Relaxed structures: Pnma La2TiO5(001) on Pnma SrH2(100)

2 cells of La2TiO5(001) on 3 of SrH2(100), with [010] along [010]; the film is strained by −0.6% and −2.2% in the plane and +1.7% along its normal. The learned potential PET-MAD placed the film on the substrate, for up to three pairs of terminations. DFT then relaxed up to 6 Å on each side of the interface, with the rest of the substrate held and the rest of the film rigid, and the same atoms of each slab alone.

The interface (72 H, 32 La, 80 O, 36 Sr and 16 Ti atoms), relaxed in r2SCAN+rVV10:
236
Lattice="3.8313 0 0 0 21.8595 0 0 0 56" pbc="T T F"
H 2.877 4.979 7.465
H 2.877 12.266 7.465
H 2.877 19.552 7.465
H 2.879 0.625 7.739
H 2.879 7.912 7.739
H 2.879 15.198 7.739
Sr 0.965 6.364 8.335
Sr 0.965 13.65 8.335
Sr 0.965 20.937 8.335
Sr 2.877 2.851 8.686
Sr 2.877 10.138 8.686
Sr 2.877 17.424 8.686
H 0.959 4.082 9.277
H 0.959 11.369 9.277
H 0.959 18.655 9.277
H 0.962 1.266 9.923
H 0.962 8.553 9.923
H 0.962 15.839 9.923
H 2.877 5.961 10.307
H 2.877 13.247 10.307
H 2.877 20.534 10.307
H 2.876 3.109 11.092
H 2.876 10.395 11.092
H 2.876 17.682 11.092
Sr 0.961 4.469 11.662
Sr 0.961 11.755 11.662
Sr 0.961 19.042 11.662
Sr 2.876 0.79 11.753
Sr 2.876 8.076 11.753
Sr 2.876 15.363 11.753
H 0.96 6.769 12.399
H 0.96 14.055 12.399
H 0.96 21.342 12.399
H 0.958 2.345 13.125
H 0.958 9.632 13.125
H 0.958 16.918 13.125
H 2.874 4.941 13.463
H 2.874 12.228 13.463
H 2.874 19.514 13.463
H 2.874 0.518 14.215
H 2.874 7.804 14.215
H 2.874 15.091 14.215
Sr 0.958 6.466 14.808
Sr 0.958 13.753 14.808
Sr 0.958 21.04 14.808
Sr 2.874 2.823 14.941
Sr 2.874 10.11 14.941
Sr 2.874 17.396 14.941
H 0.958 4.161 15.533
H 0.958 11.448 15.533
H 0.958 18.734 15.533
H 0.958 1.298 16.285
H 0.958 8.585 16.285
H 0.958 15.871 16.285
H 2.874 5.988 16.623
H 2.874 13.275 16.623
H 2.874 20.561 16.623
H 2.874 3.125 17.375
H 2.874 10.412 17.375
H 2.874 17.698 17.375
Sr 0.958 4.463 17.967
Sr 0.958 11.75 17.967
Sr 0.958 19.036 17.967
Sr 2.874 0.82 18.1
Sr 2.874 8.107 18.1
Sr 2.874 15.393 18.1
H 0.958 6.769 18.693
H 0.958 14.055 18.693
H 0.958 21.341 18.693
H 0.958 2.345 19.445
H 0.958 9.632 19.445
H 0.958 16.918 19.445
H 2.874 4.941 19.782
H 2.874 12.228 19.782
H 2.874 19.514 19.782
H 2.872 0.518 20.493
H 2.873 7.806 20.543
H 2.873 15.095 20.564
Sr 0.957 6.495 21.111
Sr 0.956 21.046 21.07
Sr 2.873 2.837 21.17
Sr 0.956 13.755 21.226
Sr 2.873 10.114 21.267
Sr 2.872 17.393 21.282
H 0.957 4.232 21.8
H 0.956 18.736 21.79
H 0.957 11.387 21.883
H 0.956 1.384 22.331
H 0.957 8.46 22.733
H 0.956 15.98 22.73
H 2.871 20.469 22.811
H 2.872 13.166 22.963
H 2.873 5.994 23.106
H 2.873 3.276 23.538
H 2.874 10.249 23.678
H 2.872 17.83 23.759
Sr 0.956 19.165 24.133
Sr 2.871 0.862 24.153
Sr 0.958 4.46 24.199
Sr 0.959 11.535 24.327
Sr 2.872 8.04 24.564
H 0.955 21.389 24.592
Sr 2.87 15.577 24.714
H 0.955 2.244 24.821
H 0.955 14.045 24.834
H 0.956 6.625 25.466
H 0.953 17.062 25.566
H 0.956 9.086 25.872
O 2.869 11.823 26.324
O 2.869 0.817 26.633
O 2.871 7.507 27.019
La 0.952 2.193 27.086
O 2.869 3.732 27.125
La 0.954 13.251 27.082
O 2.869 14.68 27.144
O 0.952 19.611 27.145
O 2.868 17.531 27.157
Ti 0.95 17.848 27.244
Ti 0.954 7.365 27.352
La 2.868 20.983 28.18
La 2.87 10.14 28.252
O 0.955 8.717 28.531
O 0.955 6.072 28.657
O 0.955 11.506 28.689
O 0.952 0.367 28.757
O 0.952 17.203 28.997
La 2.871 4.71 29.167
La 2.867 15.755 29.19
O 0.956 3.183 29.562
O 0.951 14.222 29.561
O 2.868 1.129 30.331
Ti 0.966 1.507 30.264
O 2.87 12.147 30.309
Ti 0.942 12.532 30.271
O 2.868 19.957 30.468
O 2.87 9.138 30.586
La 0.954 7.759 30.914
La 0.953 18.62 31.033
O 2.87 6.115 31.268
O 2.869 17.042 31.313
O 0.954 1.272 32.105
O 0.954 12.202 32.105
La 2.869 10.653 32.421
La 2.869 21.582 32.421
O 0.954 9.261 32.898
O 0.954 20.19 32.898
O 0.954 6.342 33.138
O 0.954 17.272 33.138
Ti 2.87 5.824 33.178
Ti 2.87 16.753 33.178
O 2.869 4.144 33.7
O 2.869 15.074 33.7
La 0.952 2.654 34.201
La 0.952 13.583 34.201
O 2.869 1.268 34.346
O 2.869 12.198 34.346
O 2.869 6.734 34.854
O 2.869 17.664 34.854
La 0.953 8.12 34.998
La 0.953 19.05 34.998
O 2.869 9.608 35.5
O 2.869 20.538 35.5
Ti 2.871 0.358 36.024
Ti 2.871 11.287 36.024
O 0.954 0.876 36.066
O 0.954 11.805 36.066
O 0.955 3.789 36.301
O 0.955 14.719 36.301
La 2.869 5.186 36.775
La 2.869 16.116 36.775
O 0.954 6.733 37.09
O 0.954 17.663 37.09
O 2.87 0.651 37.893
O 2.87 11.581 37.893
La 0.954 2.2 38.207
La 0.954 13.129 38.207
O 2.868 3.594 38.679
O 2.868 14.524 38.679
O 2.87 6.511 38.916
O 2.87 17.44 38.916
Ti 0.953 7.031 38.957
Ti 0.953 17.961 38.957
O 0.954 8.715 39.47
O 0.954 19.644 39.47
La 2.871 10.2 39.991
La 2.871 21.13 39.991
O 0.954 0.658 40.134
O 0.954 11.588 40.134
O 0.954 6.127 40.64
O 0.954 17.057 40.64
La 2.87 4.737 40.781
La 2.87 15.667 40.781
O 0.954 3.25 41.295
O 0.954 14.18 41.295
Ti 0.952 1.568 41.813
Ti 0.952 12.498 41.813
O 2.869 1.048 41.852
O 2.869 11.978 41.852
O 2.866 9.063 42.096
O 2.866 19.992 42.096
La 0.953 7.664 42.57
La 0.953 18.593 42.57
O 2.869 6.118 42.883
O 2.869 17.047 42.883
O 0.954 1.214 43.673
O 0.954 12.144 43.673
La 2.868 10.605 43.99
La 2.868 21.535 43.99
O 0.953 9.202 44.458
O 0.953 20.132 44.458
Ti 2.873 5.713 44.685
O 0.953 6.233 44.679
Ti 2.873 16.643 44.685
O 0.953 17.163 44.679
O 2.871 3.955 44.918
O 2.871 14.885 44.918
La 0.955 2.74 45.777
La 0.955 13.669 45.777
O 2.869 1.22 46.053
O 2.869 12.15 46.053
O 2.869 6.578 46.4
O 2.869 17.508 46.4
La 0.954 7.978 46.623
La 0.954 18.908 46.623
O 2.87 9.564 46.975
O 2.87 20.494 46.975
Ti 2.871 0.276 47.565
Ti 2.871 11.205 47.565
O 0.96 3.91 47.654
O 0.96 14.84 47.654
O 0.956 0.56 48.005
O 0.956 11.49 48.005
La 2.869 5.289 48.352
La 2.869 16.219 48.352
O 0.954 6.633 48.561
O 0.954 17.563 48.561

The strained slab of Pnma La2TiO5(001) alone (32 La, 80 O and 16 Ti atoms), relaxed in r2SCAN+rVV10:
128
Lattice="3.8313 0 0 0 21.8595 0 0 0 35.84" pbc="T T F"
O 2.868 0.733 6.865
O 2.868 11.665 6.865
La 0.953 2.095 7.077
La 0.952 13.026 7.077
O 2.868 6.995 7.37
O 2.867 17.928 7.37
O 2.868 3.478 7.736
O 2.868 14.409 7.737
Ti 0.953 7.19 7.836
Ti 0.954 18.12 7.837
O 0.952 8.778 8.561
O 0.953 19.707 8.565
La 2.868 10.348 8.82
La 2.869 21.277 8.82
O 0.953 0.815 9.031
O 0.952 11.745 9.031
O 0.953 6.163 9.299
O 0.953 17.092 9.298
La 2.868 4.656 9.639
La 2.868 15.585 9.64
O 0.953 3.452 10.475
O 0.953 14.382 10.476
O 2.868 1.182 10.732
Ti 0.952 1.69 10.736
O 2.868 12.111 10.732
Ti 0.952 12.62 10.736
O 2.868 9.124 10.985
O 2.868 20.054 10.985
La 0.953 7.72 11.403
La 0.953 18.651 11.403
O 2.868 6.166 11.72
O 2.868 17.095 11.72
O 0.953 1.278 12.533
O 0.953 12.207 12.533
La 2.868 10.658 12.849
La 2.868 21.588 12.849
O 0.953 9.266 13.325
O 0.953 20.196 13.325
Ti 2.869 5.829 13.605
O 0.953 6.348 13.565
Ti 2.869 16.759 13.605
O 0.953 17.277 13.565
O 2.868 4.149 14.128
O 2.868 15.079 14.128
La 0.951 2.659 14.628
La 0.951 13.589 14.628
O 2.868 1.273 14.773
O 2.868 12.203 14.773
O 2.868 6.74 15.281
O 2.868 17.669 15.281
La 0.952 8.126 15.425
La 0.952 19.056 15.425
O 2.868 9.614 15.928
O 2.868 20.544 15.928
Ti 2.87 0.363 16.451
O 0.954 0.881 16.493
Ti 2.87 11.293 16.451
O 0.954 11.811 16.493
O 0.954 3.795 16.728
O 0.954 14.724 16.728
La 2.868 5.192 17.202
La 2.868 16.122 17.202
O 0.953 6.738 17.517
O 0.953 17.668 17.517
O 2.869 0.657 18.321
O 2.869 11.587 18.321
La 0.953 2.205 18.634
La 0.953 13.135 18.634
O 2.867 3.599 19.106
O 2.867 14.529 19.106
O 2.869 6.516 19.343
O 2.869 17.446 19.343
Ti 0.952 7.037 19.384
Ti 0.952 17.967 19.384
O 0.953 8.72 19.897
O 0.953 19.65 19.897
La 2.87 10.206 20.418
La 2.87 21.136 20.418
O 0.954 0.664 20.562
O 0.954 11.594 20.562
O 0.953 6.133 21.068
O 0.953 17.063 21.068
La 2.869 4.743 21.208
La 2.869 15.672 21.208
O 0.953 3.255 21.723
O 0.953 14.185 21.723
Ti 0.951 1.574 22.24
Ti 0.951 12.504 22.24
O 2.868 1.054 22.279
O 2.868 11.984 22.279
O 2.865 9.068 22.523
O 2.865 19.998 22.523
La 0.952 7.669 22.997
La 0.952 18.599 22.997
O 2.868 6.123 23.311
O 2.868 17.053 23.311
O 0.953 1.22 24.101
O 0.953 12.15 24.101
La 2.867 10.61 24.417
La 2.867 21.54 24.417
O 0.952 9.208 24.886
O 0.952 20.138 24.886
Ti 2.872 5.718 25.112
O 0.952 6.239 25.106
Ti 2.872 16.648 25.112
O 0.952 17.169 25.106
O 2.87 3.961 25.345
O 2.87 14.89 25.345
La 0.954 2.745 26.204
La 0.954 13.675 26.204
O 2.869 1.226 26.48
O 2.869 12.155 26.48
O 2.869 6.584 26.828
O 2.869 17.514 26.828
La 0.953 7.984 27.05
La 0.953 18.914 27.05
O 2.87 9.57 27.402
O 2.87 20.5 27.402
Ti 2.87 0.281 27.992
Ti 2.87 11.211 27.992
O 0.96 3.916 28.081
O 0.96 14.845 28.081
O 0.955 0.566 28.432
O 0.955 11.495 28.432
La 2.868 5.294 28.78
La 2.868 16.224 28.78
O 0.953 6.639 28.988
O 0.953 17.569 28.988

The interface (72 H, 32 La, 80 O, 36 Sr and 16 Ti atoms), relaxed in r2SCAN+rVV10:
236
Lattice="3.8313 0 0 0 21.8595 0 0 0 60.48" pbc="T T F"
H 2.877 4.979 7.669
H 2.877 12.266 7.669
H 2.877 19.552 7.669
H 2.879 0.625 7.943
H 2.879 7.912 7.943
H 2.879 15.198 7.943
Sr 0.965 6.364 8.538
Sr 0.965 13.65 8.538
Sr 0.965 20.937 8.538
Sr 2.877 2.851 8.89
Sr 2.877 10.138 8.89
Sr 2.877 17.424 8.89
H 0.959 4.082 9.481
H 0.959 11.369 9.481
H 0.959 18.655 9.481
H 0.962 1.266 10.126
H 0.962 8.553 10.126
H 0.962 15.839 10.126
H 2.877 5.961 10.51
H 2.877 13.247 10.51
H 2.877 20.534 10.51
H 2.876 3.109 11.295
H 2.876 10.395 11.295
H 2.876 17.682 11.295
Sr 0.961 4.469 11.866
Sr 0.961 11.755 11.866
Sr 0.961 19.042 11.866
Sr 2.876 0.79 11.957
Sr 2.876 8.076 11.957
Sr 2.876 15.363 11.957
H 0.96 6.769 12.603
H 0.96 14.055 12.603
H 0.96 21.342 12.603
H 0.958 2.345 13.329
H 0.958 9.632 13.329
H 0.958 16.918 13.329
H 2.874 4.941 13.667
H 2.874 12.228 13.667
H 2.874 19.514 13.667
H 2.874 0.518 14.419
H 2.874 7.804 14.419
H 2.874 15.091 14.419
Sr 0.958 6.466 15.011
Sr 0.958 13.753 15.011
Sr 0.958 21.04 15.011
Sr 2.874 2.823 15.145
Sr 2.874 10.11 15.145
Sr 2.874 17.396 15.145
H 0.958 4.161 15.737
H 0.958 11.448 15.737
H 0.958 18.734 15.737
H 0.958 1.298 16.489
H 0.958 8.585 16.489
H 0.958 15.871 16.489
H 2.874 5.988 16.827
H 2.874 13.275 16.827
H 2.874 20.561 16.827
H 2.874 3.125 17.578
H 2.874 10.412 17.578
H 2.874 17.698 17.578
Sr 0.958 4.463 18.171
Sr 0.958 11.75 18.171
Sr 0.958 19.036 18.171
Sr 2.874 0.82 18.304
Sr 2.874 8.107 18.304
Sr 2.874 15.393 18.304
H 0.958 6.769 18.897
H 0.958 14.055 18.897
H 0.958 21.341 18.897
H 0.958 2.345 19.648
H 0.958 9.632 19.648
H 0.958 16.918 19.648
H 2.874 4.941 19.986
H 2.874 12.228 19.986
H 2.874 19.514 19.986
H 2.875 0.537 20.719
H 2.869 7.815 20.737
H 2.872 15.095 20.719
Sr 0.955 13.784 21.334
Sr 0.959 21.093 21.315
Sr 0.953 6.488 21.367
Sr 2.869 10.122 21.417
Sr 2.873 17.391 21.432
Sr 2.877 2.831 21.49
H 0.953 11.462 21.991
H 0.957 18.772 21.97
H 0.962 4.196 22.108
H 0.963 1.294 22.824
H 0.95 8.659 22.833
H 0.954 15.931 22.789
H 2.868 13.227 23.14
H 2.865 6.11 23.232
H 2.876 20.588 23.183
H 2.865 10.491 23.824
H 2.871 17.784 23.845
H 2.886 3.153 23.871
Sr 0.956 19.077 24.317
Sr 0.949 11.726 24.365
Sr 0.978 4.408 24.587
Sr 2.859 8.246 24.699
Sr 2.867 15.415 24.737
Sr 2.881 0.914 24.788
H 0.951 13.959 25.186
H 0.941 6.911 25.453
H 0.962 21.202 25.451
H 0.95 17.08 25.608
H 0.964 2.198 25.723
H 0.945 9.635 25.723
O 2.842 5.119 26.602
O 2.862 15.498 27.211
La 0.934 5.96 27.599
La 0.947 16.48 27.854
O 2.845 7.163 28.633
O 2.859 17.956 28.697
O 0.93 6.148 30.294
Ti 2.876 6.904 30.401
O 0.942 17.052 30.41
Ti 2.868 17.815 30.453
O 2.872 8.524 31.181
O 2.864 19.464 31.198
La 0.949 10.111 31.515
La 0.945 21.04 31.521
O 2.859 0.507 31.603
O 2.864 11.424 31.595
O 2.851 5.947 32.136
O 2.858 16.865 32.202
La 0.938 4.661 32.356
La 0.943 15.588 32.403
O 2.858 3.223 32.851
O 2.86 14.13 32.865
Ti 2.865 1.481 33.226
Ti 2.862 12.396 33.227
O 0.942 0.972 33.294
O 0.946 11.876 33.292
O 0.946 8.988 33.541
O 0.945 19.937 33.548
La 2.859 7.591 33.955
La 2.86 18.53 33.961
O 0.943 6.02 34.303
O 0.944 16.971 34.32
O 2.86 1.176 35.112
O 2.86 12.106 35.112
La 0.943 10.557 35.428
La 0.943 21.486 35.428
O 2.86 9.165 35.905
O 2.86 20.094 35.905
O 2.86 6.246 36.145
O 2.86 17.176 36.145
Ti 0.945 5.728 36.185
Ti 0.945 16.657 36.185
O 0.944 4.048 36.708
O 0.944 14.978 36.708
La 2.858 2.558 37.208
La 2.858 13.488 37.208
O 0.944 1.172 37.353
O 0.944 12.101 37.353
O 0.944 6.638 37.861
O 0.944 17.568 37.861
La 2.859 8.024 38.005
La 2.859 18.954 38.005
O 0.944 9.513 38.508
O 0.944 20.442 38.508
Ti 0.946 0.262 39.031
Ti 0.946 11.191 39.031
O 2.861 0.78 39.073
O 2.861 11.709 39.073
O 2.861 3.693 39.308
O 2.861 14.623 39.308
La 0.944 5.09 39.782
La 0.944 16.02 39.782
O 2.86 6.637 40.097
O 2.86 17.567 40.097
O 0.945 0.555 40.901
O 0.945 11.485 40.901
La 2.86 2.103 41.214
La 2.86 13.033 41.214
O 0.943 3.498 41.686
O 0.943 14.428 41.686
O 0.944 6.415 41.923
O 0.944 17.345 41.923
Ti 2.859 6.935 41.964
Ti 2.859 17.865 41.964
O 2.86 8.619 42.477
O 2.86 19.548 42.477
La 0.946 10.104 42.998
La 0.946 21.034 42.998
O 2.861 0.562 43.141
O 2.861 11.492 43.141
O 2.86 6.031 43.648
O 2.86 16.961 43.648
La 0.945 4.641 43.788
La 0.945 15.571 43.788
O 2.86 3.154 44.303
O 2.86 14.084 44.303
Ti 2.858 1.472 44.82
Ti 2.858 12.402 44.82
O 0.944 0.953 44.859
O 0.944 11.882 44.859
O 0.941 8.967 45.103
O 0.941 19.897 45.103
La 2.859 7.568 45.577
La 2.859 18.497 45.577
O 0.944 6.022 45.891
O 0.944 16.951 45.891
O 2.859 1.179 46.697
O 2.859 12.109 46.697
La 0.943 10.531 47.05
La 0.943 21.461 47.05
O 2.859 9.108 47.461
O 2.859 20.038 47.461
O 2.86 6.22 47.689
O 2.86 17.15 47.689
Ti 0.947 5.686 47.756
Ti 0.947 16.616 47.756
O 0.944 3.94 48.034
O 0.944 14.87 48.034
La 2.858 2.536 48.673
La 2.858 13.466 48.673
O 0.943 1.238 48.837
O 0.943 12.167 48.837
O 0.945 6.648 49.383
O 0.945 17.578 49.383
La 2.86 7.964 49.477
La 2.86 18.893 49.477
O 0.944 9.536 49.761
O 0.944 20.466 49.761
Ti 0.943 0.21 50.556
O 2.859 0.896 50.591
Ti 0.943 11.139 50.556
O 2.859 11.826 50.591
O 0.945 0.007 52.329
O 0.945 10.937 52.329
O 0.932 2.764 52.441
O 0.932 13.694 52.441
La 2.855 1.69 52.825
La 2.855 12.62 52.825

The strained slab of Pnma La2TiO5(001) alone (32 La, 80 O and 16 Ti atoms), relaxed in r2SCAN+rVV10:
128
Lattice="3.8313 0 0 0 21.8595 0 0 0 38.4" pbc="T T F"
O 2.857 6.704 7.188
O 2.857 17.614 7.184
La 0.942 5.146 7.278
La 0.942 16.059 7.296
O 2.858 4.344 8.363
O 2.858 15.266 8.411
Ti 2.857 7.013 9.035
Ti 2.857 17.941 9.034
O 0.942 6.511 9.085
O 0.942 17.445 9.089
O 2.857 8.733 9.509
O 2.857 19.666 9.491
La 0.942 10.213 10.202
La 0.942 21.14 10.2
O 2.857 0.6 10.289
O 2.857 11.534 10.289
O 2.857 6.13 10.777
O 2.857 17.065 10.777
La 0.941 4.7 10.903
La 0.942 15.628 10.901
O 2.857 3.338 11.627
O 2.857 14.272 11.634
Ti 2.857 1.576 11.916
Ti 2.857 12.509 11.918
O 0.942 1.048 11.975
O 0.942 11.979 11.975
O 0.942 9.014 12.177
O 0.942 19.942 12.175
La 2.857 7.581 12.665
La 2.857 18.509 12.667
O 0.942 6.021 12.963
O 0.942 16.949 12.963
O 2.857 1.188 13.774
O 2.857 12.117 13.774
La 0.941 10.568 14.09
La 0.941 21.498 14.09
O 2.857 9.176 14.566
O 2.857 20.106 14.566
Ti 0.942 5.739 14.846
O 2.857 6.258 14.807
Ti 0.942 16.669 14.846
O 2.857 17.187 14.807
O 0.942 4.059 15.369
O 0.942 14.989 15.369
La 2.856 2.569 15.87
La 2.856 13.499 15.87
O 0.941 1.183 16.015
O 0.941 12.113 16.015
O 0.942 6.65 16.522
O 0.942 17.579 16.522
La 2.857 8.036 16.666
La 2.857 18.966 16.666
O 0.942 9.524 17.169
O 0.942 20.454 17.169
Ti 0.944 0.273 17.692
O 2.858 0.791 17.735
Ti 0.944 11.203 17.692
O 2.858 11.721 17.735
O 2.859 3.705 17.97
O 2.859 14.634 17.97
La 0.942 5.102 18.443
La 0.942 16.032 18.443
O 2.857 6.648 18.759
O 2.857 17.578 18.759
O 0.942 0.567 19.562
O 0.942 11.496 19.562
La 2.857 2.115 19.875
La 2.857 13.045 19.875
O 0.941 3.509 20.348
O 0.941 14.439 20.348
O 0.942 6.426 20.585
Ti 2.857 6.947 20.625
O 0.942 17.356 20.585
Ti 2.857 17.877 20.625
O 2.858 8.63 21.139
O 2.858 19.56 21.139
La 0.943 10.116 21.659
La 0.943 21.046 21.659
O 2.858 0.574 21.803
O 2.858 11.504 21.803
O 2.858 6.043 22.309
O 2.858 16.973 22.309
La 0.942 4.653 22.449
La 0.942 15.582 22.449
O 2.858 3.165 22.964
O 2.858 14.095 22.964
O 0.941 0.964 23.521
Ti 2.856 1.484 23.482
O 0.941 11.894 23.521
Ti 2.856 12.414 23.482
O 0.939 8.978 23.765
O 0.939 19.908 23.765
La 2.857 7.579 24.238
La 2.857 18.509 24.238
O 0.942 6.033 24.552
O 0.942 16.963 24.552
O 2.857 1.191 25.359
O 2.857 12.121 25.359
La 0.941 10.543 25.711
La 0.941 21.473 25.711
O 2.857 9.12 26.123
O 2.857 20.05 26.123
Ti 0.945 5.698 26.418
O 2.858 6.231 26.351
Ti 0.945 16.628 26.418
O 2.858 17.161 26.351
O 0.941 3.952 26.696
O 0.941 14.882 26.696
La 2.856 2.548 27.335
La 2.856 13.478 27.335
O 0.941 1.249 27.498
O 0.941 12.179 27.498
O 0.943 6.66 28.044
O 0.943 17.589 28.044
La 2.858 7.975 28.138
La 2.858 18.905 28.138
O 0.941 9.548 28.423
O 0.941 20.478 28.423
Ti 0.941 0.221 29.218
Ti 0.941 11.151 29.218
O 2.857 0.907 29.252
O 2.857 11.837 29.252
O 0.942 0.019 30.99
O 0.942 10.948 30.99
O 0.929 2.776 31.103
O 0.929 13.705 31.103
La 2.853 1.702 31.486
La 2.853 12.631 31.486

The interface (72 H, 32 La, 80 O, 36 Sr and 16 Ti atoms), relaxed in r2SCAN+rVV10:
236
Lattice="3.8313 0 0 0 21.8595 0 0 0 57.6" pbc="T T F"
H 2.877 4.979 7.134
H 2.877 12.266 7.134
H 2.877 19.552 7.134
H 2.879 0.625 7.408
H 2.879 7.912 7.408
H 2.879 15.198 7.408
Sr 0.965 6.364 8.004
Sr 0.965 13.65 8.004
Sr 0.965 20.937 8.004
Sr 2.877 2.851 8.356
Sr 2.877 10.138 8.356
Sr 2.877 17.424 8.356
H 0.959 4.082 8.946
H 0.959 11.369 8.946
H 0.959 18.655 8.946
H 0.962 1.266 9.592
H 0.962 8.553 9.592
H 0.962 15.839 9.592
H 2.877 5.961 9.976
H 2.877 13.247 9.976
H 2.877 20.534 9.976
H 2.876 3.109 10.761
H 2.876 10.395 10.761
H 2.876 17.682 10.761
Sr 0.961 4.469 11.331
Sr 0.961 11.755 11.331
Sr 0.961 19.042 11.331
Sr 2.876 0.79 11.422
Sr 2.876 8.076 11.422
Sr 2.876 15.363 11.422
H 0.96 6.769 12.068
H 0.96 14.055 12.068
H 0.96 21.342 12.068
H 0.958 2.345 12.795
H 0.958 9.632 12.795
H 0.958 16.918 12.795
H 2.874 4.941 13.133
H 2.874 12.228 13.133
H 2.874 19.514 13.133
H 2.874 0.518 13.884
H 2.874 7.804 13.884
H 2.874 15.091 13.884
Sr 0.958 6.466 14.477
Sr 0.958 13.753 14.477
Sr 0.958 21.04 14.477
Sr 2.874 2.823 14.61
Sr 2.874 10.11 14.61
Sr 2.874 17.396 14.61
H 0.958 4.161 15.202
H 0.958 11.448 15.202
H 0.958 18.734 15.202
H 0.958 1.298 15.954
H 0.958 8.585 15.954
H 0.958 15.871 15.954
H 2.874 5.988 16.292
H 2.874 13.275 16.292
H 2.874 20.561 16.292
H 2.874 3.125 17.044
H 2.874 10.412 17.044
H 2.874 17.698 17.044
Sr 0.958 4.463 17.636
Sr 0.958 11.75 17.636
Sr 0.958 19.036 17.636
Sr 2.874 0.82 17.769
Sr 2.874 8.107 17.769
Sr 2.874 15.393 17.769
H 0.958 6.769 18.362
H 0.958 14.055 18.362
H 0.958 21.341 18.362
H 0.958 2.345 19.114
H 0.958 9.632 19.114
H 0.958 16.918 19.114
H 2.874 4.941 19.452
H 2.874 12.228 19.452
H 2.874 19.514 19.452
H 2.873 0.482 20.152
H 2.873 15.11 20.213
H 2.873 7.882 20.25
Sr 0.957 6.557 20.745
Sr 2.873 2.764 20.796
Sr 0.957 13.666 20.82
Sr 2.873 17.431 20.815
Sr 0.957 21.081 20.813
H 0.957 4.194 21.183
Sr 2.872 10.147 21.215
H 0.957 18.762 21.466
H 0.957 11.404 21.809
H 0.957 15.981 22.143
H 0.957 1.402 22.197
H 2.873 13.4 22.409
H 2.872 5.981 22.63
H 0.957 8.389 22.575
H 2.872 20.486 22.666
H 2.872 3.153 23.172
H 2.873 17.741 23.278
Sr 0.957 4.394 23.464
Sr 2.873 15.386 23.726
H 2.871 10.318 23.801
Sr 0.957 18.983 23.832
Sr 2.871 0.932 24.41
Sr 2.872 7.941 24.492
H 0.957 14.045 24.467
H 0.956 2.516 24.772
Sr 0.956 11.548 24.81
H 0.956 21.149 24.871
H 0.958 16.561 25.104
H 0.955 6.073 25.205
H 0.956 9.077 25.627
O 2.87 12.607 26.36
O 2.87 1.786 26.648
La 0.962 14.551 26.816
La 0.954 3.491 26.925
O 2.878 14.945 27.986
O 2.87 4.021 28.152
Ti 2.873 12.281 28.312
O 0.956 12.759 28.346
Ti 2.87 1.368 28.492
O 0.955 1.832 28.555
O 2.872 10.551 28.694
O 2.87 21.476 28.892
La 0.955 9.033 29.486
O 2.87 7.742 29.642
La 0.954 19.977 29.572
O 2.87 18.636 29.665
O 2.871 13.035 30.113
O 2.87 2.168 30.251
La 0.953 14.495 30.328
La 0.954 3.623 30.374
O 2.869 15.868 31.03
O 2.87 4.993 31.098
Ti 2.87 6.755 31.294
O 0.954 7.285 31.337
Ti 2.869 17.643 31.292
O 0.954 18.163 31.348
O 0.954 10.219 31.506
O 0.954 21.12 31.562
La 2.87 11.618 32.032
La 2.87 0.695 32.059
O 0.954 13.19 32.338
O 0.954 2.249 32.366
O 2.87 7.1 33.154
O 2.87 18.03 33.154
La 0.954 8.65 33.47
La 0.954 19.58 33.47
O 2.87 10.042 33.947
O 2.87 20.972 33.947
O 2.87 2.031 34.187
Ti 0.955 2.549 34.227
O 2.87 12.96 34.187
Ti 0.955 13.479 34.227
O 0.954 4.229 34.749
O 0.954 15.159 34.749
La 2.869 5.719 35.25
La 2.869 16.649 35.25
O 0.954 7.105 35.395
O 0.954 18.035 35.395
O 0.954 1.638 35.902
O 0.954 12.568 35.902
La 2.869 0.252 36.047
La 2.869 11.182 36.047
O 0.954 9.694 36.549
O 0.954 20.624 36.549
O 2.871 7.497 37.115
Ti 0.956 8.015 37.072
O 2.871 18.427 37.115
Ti 0.956 18.945 37.072
O 2.872 4.584 37.35
O 2.872 15.513 37.35
La 0.954 3.186 37.823
La 0.954 14.116 37.823
O 2.87 1.64 38.139
O 2.87 12.57 38.139
O 0.955 7.721 38.942
O 0.955 18.651 38.942
La 2.87 6.173 39.256
La 2.87 17.103 39.256
O 0.953 4.779 39.728
O 0.953 15.709 39.728
Ti 2.87 1.341 40.006
O 0.955 1.862 39.965
Ti 2.87 12.271 40.006
O 0.955 12.792 39.965
O 2.87 10.588 40.519
O 2.87 21.518 40.519
La 0.956 9.102 41.04
La 0.956 20.032 41.04
O 2.871 7.714 41.183
O 2.871 18.644 41.183
O 2.871 2.245 41.689
O 2.871 13.175 41.689
La 0.955 3.635 41.829
La 0.955 14.565 41.829
O 2.87 5.123 42.344
O 2.87 16.053 42.344
Ti 2.868 6.804 42.862
O 0.954 7.324 42.901
Ti 2.868 17.734 42.862
O 0.954 18.254 42.901
O 0.951 10.24 43.145
O 0.951 21.169 43.145
La 2.869 0.709 43.618
La 2.869 11.639 43.618
O 0.954 2.255 43.932
O 0.954 13.185 43.932
O 2.869 7.161 44.715
O 2.869 18.091 44.715
La 0.953 8.655 45.035
La 0.953 19.585 45.035
O 2.869 10.114 45.577
O 2.869 21.044 45.577
O 2.87 2.145 45.717
O 2.87 13.075 45.717
Ti 0.957 2.656 45.769
Ti 0.957 13.586 45.769
O 0.951 4.424 45.974
O 0.951 15.354 45.974
La 2.866 5.653 46.815
La 2.866 16.582 46.815
O 0.956 7.188 47.011
O 0.956 18.118 47.011
O 0.955 1.672 47.379
O 0.955 12.602 47.379
La 2.87 0.416 47.556
La 2.87 11.345 47.556
O 0.957 9.824 48.275
O 0.957 20.754 48.275
Ti 0.959 8.1 48.634
Ti 0.959 19.03 48.634
O 2.876 7.686 48.723
O 2.876 18.616 48.723
O 2.777 4.79 48.932
O 2.777 15.72 48.932
La 2.873 6.11 50.511
O 0.961 7.317 50.458
La 2.873 17.04 50.511
O 0.961 18.247 50.458
